Relaxed point defects in ZnAlPSe (R3m)

Each is one defect in a periodic cell, named by the atoms that it adds and removes. Nearby atoms may have rearranged, and its site needn't be the most stable one. Unless it was free, the lattice is the bulk crystal's, which may come from another functional.

One interstitial P atom (Al12P13Se12Zn12, charge +1), relaxed in r2SCAN:
49
Lattice="-7.848 2.2655 -6.446 -1.962 -7.9294 -6.446 -9.8101 1.1328 6.446" pbc="T T T"
P -9.77 -5.739 -10.549
Al -9.759 -3.481 -9.793
Se -5.834 -3.49 -7.454
Se -3.884 -6.847 -7.421
Se -13.749 -3.382 -7.426
Se -9.804 -3.448 -7.369
Se -7.791 -0.024 -7.366
Zn -7.816 -4.614 -6.603
Zn -15.675 -4.562 -6.463
Zn -3.895 -4.609 -6.456
Zn -9.755 -1.182 -6.469
Zn -11.807 -4.484 -6.419
Zn -7.823 2.24 -6.434
P -5.569 -1.212 -4.361
P -7.734 -4.592 -4.274
P -11.732 2.264 -4.155
P -15.668 -4.609 -4.14
P -3.808 -4.617 -4.143
P -11.77 -4.494 -4.094
P -13.791 -1.119 -4.145
P -9.984 -1.071 -4.12
P -17.66 -1.158 -3.976
Al -3.693 -2.347 -3.451
Al -13.687 -5.69 -3.403
Al -5.795 -5.692 -3.423
Al -15.692 -2.334 -3.435
Al -11.895 -2.25 -3.382
Al -5.851 1.031 -3.446
Al -13.675 1.149 -3.431
Al -9.811 1.184 -3.38
Al -9.79 -5.549 -3.33
P -6.515 -2.927 -3.341
Al -8.441 -2.002 -2.759
Se -3.879 -2.311 -0.996
Se -11.809 -2.249 -0.953
Se -5.862 1.013 -1.01
Se -13.646 1.135 -1.012
Se -9.786 -5.631 -0.909
Se -9.796 1.188 -0.946
Se -8.067 -2.187 -0.47
Zn -15.593 -0.072 -0.219
Zn -5.897 -3.386 -0.05
Zn -3.869 -0.055 -0.032
Zn -11.724 0.004 0.012
Zn -7.861 0.18 0.136
Zn -10.036 -3.475 0.193
P -11.612 -0.009 2.329
P -7.763 0.107 2.437
Al -9.695 -1.12 3.089

One interstitial P atom (Al12P13Se12Zn12, charge +3), loosely relaxed in r2SCAN:
49
Lattice="-7.848 2.2655 -6.446 -1.962 -7.9294 -6.446 -9.8101 1.1328 6.446" pbc="T T T"
P -9.806 -5.664 -10.563
Al -9.762 -3.417 -9.768
Se -5.896 -3.406 -7.482
Se -3.888 -6.796 -7.394
Se -13.734 -3.459 -7.414
Se -9.804 -3.399 -7.37
Se -7.825 0.022 -7.397
Zn -15.72 -4.593 -6.452
Zn -7.8 -4.51 -6.517
Zn -9.786 -1.117 -6.526
Zn -11.752 -4.558 -6.43
Zn -19.588 -4.522 -6.448
P -4.014 -4.48 -4.163
P -13.799 -1.173 -4.163
P -5.882 -1.241 -4.165
P -9.95 -1.066 -4.203
P -11.78 2.104 -4.203
P -15.688 -4.588 -4.132
P -11.724 -4.502 -4.112
P -7.75 -4.477 -4.148
P -17.703 -1.102 -4.131
Al -15.759 -2.304 -3.471
Al -5.894 -5.97 -3.375
Al -13.681 -5.613 -3.382
Al -11.843 -2.259 -3.407
Al -8.115 -2.126 -3.373
Al -3.654 -2.112 -3.421
Al -13.762 1.064 -3.408
Al -9.782 1.145 -3.386
Al -9.829 -5.675 -3.312
Al -5.876 1.178 -3.326
P -5.877 -3.397 -3.123
Se -11.794 -2.251 -0.977
Se -3.912 -2.26 -1.026
Se -7.899 -2.232 -0.965
Se -13.73 1.108 -0.978
Se -9.793 1.145 -0.98
Se -9.778 -5.647 -0.926
Se -5.886 1.13 -0.928
Zn -13.777 -3.379 -0.101
Zn -15.695 -0.05 -0.1
Zn -11.753 0.012 -0.076
Zn -3.899 0.012 -0.079
Zn -9.877 -3.388 -0.006
Zn -5.922 -3.421 -0.031
Zn -7.866 0.034 0.019
P -7.796 0.026 2.337
P -11.614 0.089 2.251
Al -9.738 -1.116 3.061

One interstitial P atom (Al12P13Se12Zn12, charge -1), relaxed in r2SCAN:
49
Lattice="-7.848 2.2655 -6.446 -1.962 -7.9294 -6.446 -9.8101 1.1328 6.446" pbc="T T T"
P -9.781 -5.752 -10.504
Al -9.852 -3.468 -9.793
Se -3.885 -6.828 -7.39
Se -9.835 -3.456 -7.352
Se -5.906 -3.505 -7.418
Se -13.726 -3.419 -7.368
Se -7.898 -0.039 -7.418
Zn -15.693 -4.595 -6.405
Zn -11.792 -4.595 -6.41
Zn -7.881 -4.561 -6.365
Zn -3.95 -4.582 -6.383
Zn -9.809 -1.207 -6.369
Zn -13.704 -1.139 -6.449
Zn -7.851 2.192 -6.385
P -5.135 -0.742 -4.859
P -11.778 -4.582 -4.079
P -15.663 -4.52 -4.077
P -3.946 -4.531 -4.058
P -13.751 -1.144 -4.109
P -11.684 2.272 -4.139
P -7.911 -4.646 -4.044
P -17.707 -1.209 -4.015
P -9.9 -1.198 -4.047
Al -13.635 1.142 -3.505
Al -9.852 -5.774 -3.369
Al -13.727 -5.709 -3.391
Al -5.883 -5.68 -3.356
Al -15.687 -2.294 -3.401
Al -11.847 -2.317 -3.37
Al -3.968 -2.22 -3.412
Al -5.831 1.005 -3.405
Al -9.784 1.075 -3.358
Al -8.15 -2.485 -3.185
P -6.215 -1.365 -3.074
Se -13.585 1.164 -1.126
Se -9.827 -5.752 -0.923
Se -11.818 -2.318 -0.923
Se -3.834 -2.314 -0.896
Se -9.778 1.074 -0.924
Se -5.837 1.166 -0.891
Se -7.993 -2.398 -0.738
Zn -15.669 -0.044 -0.469
Zn -11.773 -0.046 0.037
Zn -7.789 -0.047 -0.004
Zn -3.888 -0.029 -0.014
Zn -9.946 -3.526 0.128
P -7.825 -0.08 2.336
P -11.703 -0.049 2.367
Al -9.788 -1.183 3.045

One interstitial P atom (Al12P13Se12Zn12, charge -3), loosely relaxed in r2SCAN:
49
Lattice="-7.848 2.2655 -6.446 -1.962 -7.9294 -6.446 -9.8101 1.1328 6.446" pbc="T T T"
P -9.838 -5.701 -10.486
Al -9.566 -3.486 -9.739
Se -13.702 -3.392 -7.477
Se -3.967 -6.757 -7.403
Se -7.838 -0.072 -7.407
Se -7.832 -6.684 -7.294
Se -9.679 -3.48 -7.29
Zn -15.69 -4.566 -6.566
Zn -11.767 -4.519 -6.474
Zn -9.836 -1.163 -6.453
Zn -7.992 2.171 -6.356
Zn -4.06 -4.426 -6.297
Zn -5.861 -1.315 -6.333
Zn -7.929 -4.606 -5.946
P -6.061 -3.543 -4.992
P -13.55 -1.04 -4.293
P -15.682 -4.461 -4.24
P -17.575 -1.174 -4.248
P -11.906 -4.56 -4.127
P -9.713 -1.191 -4.12
P -11.756 2.346 -4.118
P -5.819 -0.826 -3.975
P -3.593 -4.661 -3.944
Al -15.502 -2.164 -3.708
Al -5.9 -5.456 -3.559
P -8.255 -4.787 -3.647
Al -7.655 -2.423 -3.571
Al -4.024 -2.347 -3.6
Al -13.843 -5.683 -3.42
Al -11.706 -2.278 -3.447
Al -9.832 1.099 -3.405
Al -13.701 1.176 -3.449
Al -10.148 -5.87 -3.26
Al -5.827 1.343 -3.302
Se -15.57 -2.201 -1.42
Se -3.859 -2.247 -1.078
Se -11.797 -2.269 -1.01
Se -7.816 -2.27 -1.039
Se -13.737 1.093 -1.013
Se -9.794 1.122 -0.965
Se -9.973 -5.779 -0.836
Zn -5.804 -3.364 -0.156
Zn -9.828 -3.404 -0.128
Zn -11.759 -0.005 -0.031
Zn -7.819 -0.038 -0.028
Zn -3.933 -0.036 -0.004
P -7.929 -0.12 2.319
P -11.8 -0.029 2.297
Al -9.87 -1.237 3.022

One interstitial P atom (Al12P13Se12Zn12, charge +2, atomic moments summing to 0.5 μB), loosely relaxed in r2SCAN:
49
Lattice="-7.848 2.2655 -6.446 -1.962 -7.9294 -6.446 -9.8101 1.1328 6.446" pbc="T T T"
P -9.775 -5.719 -10.542
Al -9.744 -3.461 -9.802
Se -3.882 -6.839 -7.401
Se -5.843 -3.467 -7.435
Se -13.746 -3.4 -7.396
Se -9.821 -3.428 -7.381
Se -7.817 -0.014 -7.37
Zn -7.832 -4.522 -6.55
Zn -9.792 -1.164 -6.501
Zn -15.689 -4.572 -6.442
Zn -11.791 -4.524 -6.417
Zn -7.826 2.24 -6.424
P -5.644 -1.186 -4.285
P -7.781 -4.483 -4.183
P -9.973 -1.052 -4.162
P -15.673 -4.595 -4.118
P -3.823 -4.593 -4.148
P -11.758 -4.496 -4.092
P -13.795 -1.122 -4.138
P -11.748 2.255 -4.141
P -17.651 -1.133 -4.029
Al -13.69 -5.669 -3.381
Al -5.779 -5.728 -3.374
Al -15.703 -2.318 -3.424
Al -3.645 -2.313 -3.429
Al -11.881 -2.243 -3.398
Al -13.691 1.133 -3.404
Al -5.857 1.107 -3.359
Al -9.797 1.184 -3.362
Al -9.851 -5.638 -3.293
P -6.257 -3.009 -3.247
Al -8.474 -2.297 -3.024
Se -3.897 -2.274 -0.995
Se -11.794 -2.25 -0.968
Se -13.683 1.126 -0.983
Se -9.789 -5.647 -0.898
Se -5.861 1.09 -0.939
Se -9.801 1.165 -0.946
Se -8.002 -2.223 -0.707
Zn -15.642 -0.065 -0.177
Zn -13.703 -3.456 -0.029
Zn -5.88 -3.403 -0.023
Zn -11.741 0 -0.014
Zn -3.875 -0.026 -0.02
Zn -9.972 -3.437 0.128
Zn -7.865 0.114 0.075
P -11.612 0.023 2.305
P -7.773 0.056 2.386
Al -9.711 -1.121 3.088

One interstitial P atom (Al12P13Se12Zn12, charge -2, atomic moments summing to 0.5 μB), relaxed in r2SCAN:
49
Lattice="-7.848 2.2655 -6.446 -1.962 -7.9294 -6.446 -9.8101 1.1328 6.446" pbc="T T T"
P -9.828 -5.692 -10.487
Al -9.648 -3.437 -9.808
Se -13.703 -3.356 -7.485
Se -3.942 -6.767 -7.408
Se -7.825 -0.054 -7.41
Se -9.766 -3.462 -7.35
Zn -15.682 -4.499 -6.541
Zn -11.814 -4.522 -6.479
Zn -3.932 -4.462 -6.405
Zn -9.788 -1.178 -6.448
Zn -7.964 2.181 -6.354
Zn -8.273 -4.795 -5.937
P -6.44 -3.75 -5.086
P -13.555 -1.046 -4.259
P -15.684 -4.454 -4.2
P -17.567 -1.184 -4.202
P -11.899 -4.539 -4.135
P -9.71 -1.178 -4.124
P -5.778 -0.953 -4.059
P -11.742 2.343 -4.125
P -3.693 -4.558 -4.049
Al -5.909 -5.494 -3.556
Al -7.69 -2.404 -3.563
Al -15.494 -2.165 -3.604
P -8.259 -4.787 -3.543
Al -3.877 -2.258 -3.467
Al -13.821 -5.653 -3.414
Al -11.69 -2.27 -3.437
Al -9.82 1.106 -3.402
Al -13.683 1.182 -3.442
Al -5.826 1.258 -3.362
Al -10.171 -5.889 -3.303
Se -15.453 -2.134 -1.275
Se -11.712 -2.265 -1.001
Se -7.785 -2.291 -1.042
Se -3.822 -2.226 -1.02
Se -9.792 1.125 -0.964
Se -13.683 1.164 -1.007
Se -9.965 -5.775 -0.853
Se -5.901 1.173 -0.902
Zn -9.766 -3.434 -0.096
Zn -5.781 -3.353 -0.123
Zn -7.844 -0.075 -0.038
Zn -15.622 -0.049 0.029
Zn -11.75 -0.002 -0.026
Zn -3.928 0.015 -0.003
P -7.905 -0.131 2.306
P -11.729 0.01 2.306
Al -9.831 -1.236 3.029

One interstitial Zn atom (Al12P12Se12Zn13, charge +2), relaxed in r2SCAN:
49
Lattice="-7.848 2.2655 -6.446 -1.962 -7.9294 -6.446 -9.8101 1.1328 6.446" pbc="T T T"
P -9.821 -5.669 -10.524
Al -9.799 -3.404 -9.834
Se -3.928 -6.728 -7.389
Se -13.721 -3.407 -7.382
Se -9.811 -3.426 -7.404
Se -5.909 -3.413 -7.387
Se -7.804 -0.037 -7.39
Zn -19.527 -4.482 -6.38
Zn -15.702 -4.515 -6.445
Zn -11.771 -4.532 -6.423
Zn -7.873 -4.545 -6.413
Zn -9.817 -1.257 -6.364
Zn -13.893 -1.23 -6.35
P -3.93 -4.556 -4.074
P -15.721 -4.51 -4.12
P -11.753 -4.515 -4.1
P -7.85 -4.533 -4.096
P -17.655 -1.162 -4.118
P -13.734 -1.13 -4.057
P -9.808 -1.131 -4.064
P -5.915 -1.122 -4.079
P -11.767 2.267 -4.062
Al -13.739 -5.563 -3.463
Al -9.803 -5.66 -3.398
Al -5.907 -5.661 -3.372
Al -15.69 -2.26 -3.382
Al -11.768 -2.259 -3.384
Al -7.858 -2.285 -3.374
Al -3.999 -2.305 -3.42
Al -13.728 1.137 -3.384
Al -9.81 1.131 -3.366
Al -5.886 1.146 -3.389
Zn -1.947 -1.107 -1.698
Se -9.793 -5.65 -0.968
Se -5.905 1.147 -0.959
Se -11.759 -2.264 -0.935
Se -7.844 -2.257 -0.937
Se -3.954 -2.281 -0.926
Se -13.734 1.146 -0.936
Se -9.786 1.14 -0.92
Zn -11.757 0.016 -0.09
Zn -9.8 -3.405 0.005
Zn -7.836 -0.009 0.022
Zn -13.736 -3.226 0.081
Zn -15.562 -0.086 0.073
Zn -4.023 0.065 0.084
P -7.827 0.009 2.344
P -11.776 -0.002 2.358
Al -9.728 -1.185 2.988

One interstitial Al atom (Al13P12Se12Zn12, charge +3), loosely relaxed in r2SCAN:
49
Lattice="-7.848 2.2655 -6.446 -1.962 -7.9294 -6.446 -9.8101 1.1328 6.446" pbc="T T T"
P -9.815 -5.665 -10.526
Al -9.792 -3.398 -9.856
Se -3.918 -6.807 -7.429
Se -13.707 -3.401 -7.406
Se -9.805 -3.435 -7.432
Se -5.92 -3.417 -7.416
Se -7.86 0.003 -7.427
Zn -15.682 -4.508 -6.469
Zn -11.767 -4.534 -6.457
Zn -7.874 -4.549 -6.427
Zn -19.454 -4.442 -6.358
Zn -13.951 -1.264 -6.343
Zn -9.825 -1.316 -6.34
P -3.934 -4.575 -4.107
P -15.721 -4.503 -4.147
P -11.743 -4.511 -4.136
P -7.848 -4.532 -4.118
P -17.648 -1.167 -4.146
P -13.725 -1.127 -4.071
P -9.811 -1.127 -4.063
P -5.932 -1.117 -4.106
P -11.768 2.264 -4.064
Al -13.733 -5.53 -3.519
Al -4.034 -2.327 -3.486
Al -9.8 -5.657 -3.425
Al -5.916 -5.663 -3.392
Al -15.681 -2.256 -3.409
Al -11.768 -2.265 -3.403
Al -7.864 -2.292 -3.394
Al -13.732 1.138 -3.403
Al -9.808 1.136 -3.38
Al -5.877 1.151 -3.412
Al -1.962 -1.133 -1.735
Se -9.767 -5.638 -0.996
Se -11.76 -2.289 -0.952
Se -3.907 -2.254 -0.972
Se -7.83 -2.247 -0.963
Se -13.747 1.15 -0.952
Se -5.913 1.153 -0.987
Se -9.795 1.135 -0.935
Zn -11.769 -0.001 -0.161
Zn -9.778 -3.396 -0.022
Zn -7.839 -0.005 -0.01
Zn -13.751 -3.2 0.059
Zn -15.534 -0.115 0.061
Zn -4.082 0.085 0.103
P -7.817 0.018 2.31
P -11.775 -0.003 2.367
Al -9.693 -1.198 2.93

One interstitial Al atom (Al13P12Se12Zn12, charge +2, atomic moments summing to 0.5 μB), relaxed in r2SCAN:
49
Lattice="-7.848 2.2655 -6.446 -1.962 -7.9294 -6.446 -9.8101 1.1328 6.446" pbc="T T T"
P -9.8 -5.659 -10.541
Al -9.798 -3.394 -9.855
Se -3.906 -6.762 -7.415
Se -13.729 -3.409 -7.405
Se -9.807 -3.421 -7.428
Se -5.928 -3.424 -7.405
Se -7.796 -0.001 -7.409
Zn -15.686 -4.524 -6.463
Zn -11.776 -4.524 -6.47
Zn -7.879 -4.549 -6.422
Zn -19.467 -4.444 -6.38
Zn -9.822 -1.273 -6.367
Zn -13.917 -1.235 -6.359
P -3.938 -4.569 -4.097
P -15.714 -4.517 -4.14
P -11.745 -4.51 -4.144
P -7.853 -4.536 -4.111
P -17.654 -1.158 -4.137
P -13.748 -1.141 -4.068
P -9.815 -1.129 -4.079
P -5.924 -1.13 -4.097
P -11.769 2.257 -4.079
Al -13.721 -5.556 -3.51
Al -4.007 -2.315 -3.459
Al -9.806 -5.663 -3.422
Al -5.912 -5.672 -3.391
Al -15.694 -2.266 -3.4
Al -11.778 -2.261 -3.403
Al -7.867 -2.287 -3.391
Al -13.731 1.125 -3.403
Al -9.796 1.139 -3.402
Al -5.875 1.138 -3.412
Al -1.98 -1.15 -1.71
Se -9.765 -5.635 -0.991
Se -11.765 -2.264 -0.959
Se -7.859 -2.258 -0.96
Se -13.729 1.143 -0.961
Se -5.907 1.149 -0.985
Se -9.759 1.156 -0.974
Se -4.004 -2.31 -0.926
Zn -11.72 0.035 -0.124
Zn -9.805 -3.388 -0.014
Zn -7.837 -0.012 -0.019
Zn -13.741 -3.223 0.052
Zn -15.543 -0.093 0.053
Zn -4.061 0.06 0.078
P -11.775 -0.004 2.33
P -7.815 0.011 2.305
Al -9.708 -1.179 2.942

Se in place of one Al atom (Al11P12Se13Zn12, charge +1), relaxed in r2SCAN:
48
Lattice="-7.848 2.2655 -6.446 -1.962 -7.9294 -6.446 -9.8101 1.1328 6.446" pbc="T T T"
P -9.819 -5.672 -10.465
Al -9.805 -3.382 -9.851
Se -3.895 -6.813 -7.376
Se -13.77 -3.398 -7.424
Se -9.811 -3.367 -7.421
Se -5.855 -3.389 -7.412
Se -7.842 0.032 -7.373
Zn -11.779 -4.527 -6.578
Zn -7.84 -4.532 -6.601
Zn -3.922 -4.548 -6.451
Zn -9.813 -1.113 -6.457
Zn -5.895 -1.137 -6.453
Zn -15.674 -4.564 -6.375
Zn -7.882 2.245 -6.326
P -7.777 -4.494 -4.274
P -11.827 -4.508 -4.236
P -15.646 -4.543 -4.06
P -3.933 -4.533 -4.122
P -17.639 -1.09 -4.065
P -13.737 -1.138 -4.127
P -9.806 -1.123 -4.126
P -5.891 -1.144 -4.124
P -11.76 2.257 -4.122
Se -9.795 -5.658 -3.469
Al -5.866 -5.693 -3.406
Al -15.688 -2.264 -3.393
Al -3.936 -2.275 -3.4
Al -11.745 -2.227 -3.383
Al -7.86 -2.24 -3.404
Al -13.687 1.131 -3.381
Al -9.812 1.128 -3.371
Al -5.868 1.123 -3.405
Al -13.726 -5.713 -3.35
Se -11.764 -2.286 -0.959
Se -7.858 -2.297 -0.975
Se -3.927 -2.272 -0.968
Se -13.741 1.138 -0.957
Se -5.854 1.108 -0.974
Se -9.847 1.112 -0.947
Se -9.822 -5.68 -0.601
Zn -7.847 -0.005 -0.132
Zn -5.882 -3.404 -0.019
Zn -11.806 -0.029 0.002
Zn -3.905 -0.02 -0.005
Zn -9.817 -3.375 0.066
P -7.854 -0.065 2.21
P -11.787 -0.014 2.331
Al -9.845 -1.108 3.098

Se in place of one Al atom (Al11P12Se13Zn12, charge +2, atomic moments summing to 0.6 μB), relaxed in r2SCAN:
48
Lattice="-7.848 2.2655 -6.446 -1.962 -7.9294 -6.446 -9.8101 1.1328 6.446" pbc="T T T"
P -9.792 -5.656 -10.518
Al -9.822 -3.378 -9.856
Se -3.902 -6.802 -7.388
Se -13.752 -3.398 -7.4
Se -9.809 -3.365 -7.424
Se -5.872 -3.397 -7.394
Se -7.837 0.009 -7.392
Zn -11.754 -4.534 -6.571
Zn -7.863 -4.546 -6.589
Zn -9.816 -1.113 -6.462
Zn -15.641 -4.586 -6.394
Zn -3.934 -4.546 -6.445
Zn -5.898 -1.146 -6.446
Zn -7.9 2.224 -6.387
P -11.804 -4.503 -4.212
P -7.821 -4.518 -4.23
P -15.664 -4.538 -4.077
P -3.958 -4.53 -4.12
P -5.901 -1.166 -4.121
P -17.644 -1.107 -4.081
P -13.749 -1.143 -4.124
P -9.807 -1.112 -4.132
P -11.75 2.252 -4.128
Se -9.803 -5.663 -3.468
Al -13.74 -5.721 -3.354
Al -5.862 -5.719 -3.378
Al -15.696 -2.269 -3.375
Al -3.939 -2.276 -3.393
Al -11.739 -2.196 -3.365
Al -7.881 -2.221 -3.377
Al -13.656 1.123 -3.364
Al -9.789 1.141 -3.389
Al -5.872 1.108 -3.409
Se -11.78 -2.277 -0.953
Se -7.843 -2.289 -0.952
Se -3.921 -2.267 -0.966
Se -13.744 1.124 -0.951
Se -9.834 1.118 -0.956
Se -5.854 1.106 -0.977
Se -9.802 -5.662 -0.639
Zn -7.843 0.011 -0.125
Zn -5.862 -3.399 -0.013
Zn -9.82 -3.324 0.048
Zn -11.794 -0.018 0
Zn -3.905 -0.02 -0.011
P -7.838 -0.045 2.234
P -11.789 -0.012 2.325
Al -9.861 -1.115 3.089

P in place of one Zn atom (Al12P13Se12Zn11, charge +3), relaxed in r2SCAN:
48
Lattice="-7.848 2.2655 -6.446 -1.962 -7.9294 -6.446 -9.8101 1.1328 6.446" pbc="T T T"
P -9.806 -5.663 -10.727
Al -9.822 -3.303 -9.879
Se -9.799 -3.408 -7.453
Se -13.772 -3.397 -7.391
Se -5.913 -3.411 -7.37
Se -3.817 -6.848 -7.316
Se -7.836 0.124 -7.316
Zn -11.784 -4.522 -6.482
Zn -15.606 -4.62 -6.364
Zn -7.889 -4.553 -6.41
Zn -9.927 -1.178 -6.422
Zn -13.755 -1.145 -6.43
P -11.771 -4.518 -4.14
P -7.872 -4.546 -4.076
P -3.961 -4.527 -4.09
P -9.811 -1.16 -4.122
P -5.901 -1.166 -4.089
P -13.736 -1.133 -4.107
P -11.798 2.277 -4.124
P -15.659 -4.527 -4.046
P -17.638 -1.104 -4.047
Al -13.674 -5.692 -3.482
Al -9.845 -5.684 -3.498
Al -9.892 1.086 -3.455
Al -5.913 -5.673 -3.379
Al -11.782 -2.261 -3.415
Al -7.868 -2.287 -3.377
Al -3.922 -2.265 -3.403
Al -15.667 -2.248 -3.367
Al -13.735 1.122 -3.411
Al -5.809 1.075 -3.434
Se -11.773 -2.255 -0.976
Se -3.94 -2.277 -0.978
Se -13.718 1.131 -0.971
Se -5.889 1.15 -1.009
Se -9.753 1.162 -1.027
Se -9.906 -5.72 -0.859
Se -7.871 -2.302 -0.944
P -11.766 -6.79 -0.054
Zn -11.722 0.023 -0.053
Zn -4.031 -0.082 0.022
Zn -7.84 -0.019 -0.036
Zn -13.712 -3.273 0.058
Zn -9.854 -3.277 0.079
Zn -15.569 -0.041 0.06
P -11.78 -0.005 2.297
P -7.835 -0.006 2.306
Al -9.804 -1.068 2.962

P in place of one Al atom (Al11P13Se12Zn12, charge +1, atomic moments summing to 0.6 μB), relaxed in r2SCAN:
48
Lattice="-7.848 2.2655 -6.446 -1.962 -7.9294 -6.446 -9.8101 1.1328 6.446" pbc="T T T"
P -9.793 -5.658 -10.519
Al -9.811 -3.374 -9.857
Se -3.891 -6.807 -7.389
Se -13.74 -3.403 -7.395
Se -9.809 -3.372 -7.422
Se -5.887 -3.405 -7.39
Se -7.835 0.022 -7.391
Zn -7.873 -4.552 -6.533
Zn -11.75 -4.544 -6.528
Zn -9.809 -1.114 -6.464
Zn -15.682 -4.545 -6.406
Zn -3.933 -4.545 -6.447
Zn -13.727 -1.14 -6.444
Zn -5.896 -1.145 -6.448
Zn -7.844 2.257 -6.392
P -11.684 -4.573 -4.17
P -7.937 -4.586 -4.178
P -15.639 -4.548 -4.085
P -3.964 -4.542 -4.116
P -5.914 -1.166 -4.116
P -17.64 -1.081 -4.08
P -13.745 -1.142 -4.107
P -9.804 -1.12 -4.131
P -11.756 2.258 -4.127
P -9.806 -5.664 -3.492
Al -13.692 -5.71 -3.368
Al -5.906 -5.702 -3.383
Al -15.703 -2.274 -3.382
Al -7.888 -2.269 -3.382
Al -3.944 -2.279 -3.4
Al -11.736 -2.241 -3.382
Al -13.693 1.147 -3.381
Al -9.792 1.14 -3.392
Al -5.862 1.116 -3.411
Se -11.77 -2.286 -0.957
Se -3.927 -2.27 -0.966
Se -13.746 1.138 -0.956
Se -9.837 1.116 -0.96
Se -5.861 1.109 -0.975
Se -7.85 -2.281 -0.947
Se -9.8 -5.659 -0.799
Zn -7.85 0.014 -0.084
Zn -9.814 -3.382 0.046
Zn -11.803 -0.023 -0.01
Zn -3.904 -0.013 -0.014
P -11.791 -0.014 2.321
P -7.838 0.093 2.274
Al -9.826 -1.078 3.077

Zn in place of one Se atom (Al12P12Se11Zn13, charge +4), relaxed in r2SCAN:
48
Lattice="-7.848 2.2655 -6.446 -1.962 -7.9294 -6.446 -9.8101 1.1328 6.446" pbc="T T T"
P -9.8 -5.647 -10.456
Al -9.852 -3.366 -9.832
Se -3.907 -6.718 -7.403
Se -9.786 -3.372 -7.397
Se -5.869 -3.391 -7.407
Se -13.722 -3.325 -7.426
Se -7.86 0.026 -7.392
Zn -11.765 -4.454 -6.46
Zn -7.828 -4.49 -6.467
Zn -3.947 -4.491 -6.386
Zn -13.675 -1.093 -6.417
Zn -5.892 -1.252 -6.335
Zn -10.031 -1.227 -6.345
Zn -15.229 -4.678 -6.227
Zn -8.298 2.118 -6.206
P -11.818 -4.479 -4.109
P -7.815 -4.504 -4.118
P -3.939 -4.508 -4.086
P -17.666 -1.159 -4.076
P -13.716 -1.139 -4.11
P -9.799 -1.093 -4.071
P -5.902 -1.123 -4.055
P -11.72 2.299 -4.144
P -15.701 -4.509 -4.035
Al -9.818 -5.582 -3.947
Al -13.602 1.111 -3.521
Al -13.731 -5.655 -3.371
Al -5.871 -5.665 -3.42
Al -3.955 -2.27 -3.38
Al -15.667 -2.231 -3.389
Al -11.739 -2.217 -3.396
Al -7.867 -2.245 -3.406
Al -5.879 1.126 -3.381
Al -9.811 1.156 -3.354
Zn -15.707 2.164 -1.837
Se -11.804 -2.27 -0.967
Se -7.825 -2.318 -0.951
Se -3.913 -2.213 -0.957
Se -13.722 1.161 -0.982
Se -9.821 1.188 -0.916
Se -5.854 1.171 -0.943
Zn -7.826 -0.004 -0.264
Zn -3.907 0.033 -0.019
Zn -9.829 -2.988 0.147
Zn -11.621 -0.087 0.064
P -11.834 0.034 2.343
P -7.86 -0.018 2.303
Al -9.944 -1.162 2.98

Zn in place of one Se atom (Al12P12Se11Zn13, charge -2), relaxed in r2SCAN:
48
Lattice="-7.848 2.2655 -6.446 -1.962 -7.9294 -6.446 -9.8101 1.1328 6.446" pbc="T T T"
P -9.77 -5.673 -10.36
Al -9.8 -3.382 -9.766
Se -13.978 -3.491 -7.453
Se -5.867 -3.425 -7.471
Se -9.868 -3.356 -7.356
Se -3.702 -6.895 -7.335
Se -7.795 0.178 -7.34
Zn -7.848 -4.566 -6.622
Zn -3.937 -4.612 -6.485
Zn -11.949 -4.493 -6.526
Zn -5.936 -1.165 -6.486
Zn -9.728 -1.057 -6.473
Zn -16.263 -4.822 -6.3
Zn -18.84 -4.051 -6.047
P -7.781 -4.525 -4.326
P -11.789 -4.544 -4.213
P -13.735 -1.169 -4.188
P -3.923 -4.566 -4.123
P -5.89 -1.166 -4.122
P -9.804 -1.143 -4.131
P -11.751 2.227 -4.131
P -15.649 -4.61 -4.024
P -17.668 -1.111 -4.036
Al -9.739 -5.655 -3.627
Al -15.694 -2.301 -3.453
Al -5.915 -5.684 -3.432
Al -11.775 -2.301 -3.44
Al -7.854 -2.331 -3.433
Al -3.913 -2.292 -3.419
Al -13.739 1.098 -3.442
Al -9.804 1.105 -3.38
Al -13.671 -5.692 -3.322
Al -5.84 1.082 -3.318
Zn -9.581 -5.595 -1.319
Se -8.025 -2.484 -1.002
Se -3.947 -2.314 -0.979
Se -11.838 -2.227 -0.994
Se -13.71 1.003 -0.996
Se -5.852 1.005 -0.908
Se -9.789 1.114 -0.949
Zn -5.968 -3.486 -0.084
Zn -7.879 -0.223 -0.077
Zn -11.752 -0.014 0.015
Zn -3.786 -0.022 -0.027
Zn -10.278 -3.775 0.113
P -7.841 -0.058 2.234
P -11.749 -0.024 2.352
Al -9.771 -1.125 3.125

Zn in place of one Se atom (Al12P12Se11Zn13, charge -4), loosely relaxed in r2SCAN:
48
Lattice="-7.848 2.2655 -6.446 -1.962 -7.9294 -6.446 -9.8101 1.1328 6.446" pbc="T T T"
P -9.879 -5.695 -10.4
Al -9.787 -3.407 -9.809
Se -13.598 -3.419 -7.457
Se -9.769 -3.429 -7.375
Se -5.768 -3.293 -7.364
Se -7.958 0.057 -7.425
Se -3.883 -6.876 -7.339
Zn -11.736 -4.611 -6.462
Zn -7.725 -4.511 -6.525
Zn -9.841 -1.136 -6.49
Zn -19.318 -4.226 -6.245
Zn -15.795 -3.74 -6.113
P -11.771 -4.574 -4.151
P -7.82 -4.535 -4.219
P -5.894 -1.105 -4.158
P -3.91 -4.548 -4.132
P -17.669 -1.188 -4.122
P -13.736 -1.149 -4.115
P -9.838 -1.148 -4.138
P -11.806 2.245 -4.116
P -15.625 -4.548 -3.918
Al -9.778 -5.713 -3.402
Al -5.89 -5.661 -3.422
Al -15.705 -2.252 -3.353
Al -11.78 -2.323 -3.353
Al -7.838 -2.283 -3.444
Al -3.924 -2.258 -3.445
Al -13.81 1.141 -3.384
Al -5.878 1.156 -3.404
Al -13.685 -5.731 -3.346
Al -9.867 1.1 -3.336
Zn -9.619 -6.496 -1.208
Se -7.932 -2.372 -1.057
Se -3.987 -2.278 -0.989
Se -5.882 1.117 -0.963
Se -13.841 1.427 -0.974
Se -11.575 -2.475 -0.944
Se -9.898 1.047 -0.925
Zn -12.039 -0.139 -0.208
Zn -9.864 -4.375 -0.066
Zn -13.623 -3.431 -0.051
Zn -7.891 -0.154 -0.136
Zn -15.733 0.185 -0.067
Zn -5.989 -3.436 -0.034
Zn -3.917 -0.011 -0.011
P -7.897 -0.074 2.164
P -11.794 -0.031 2.246
Al -9.839 -1.192 2.998
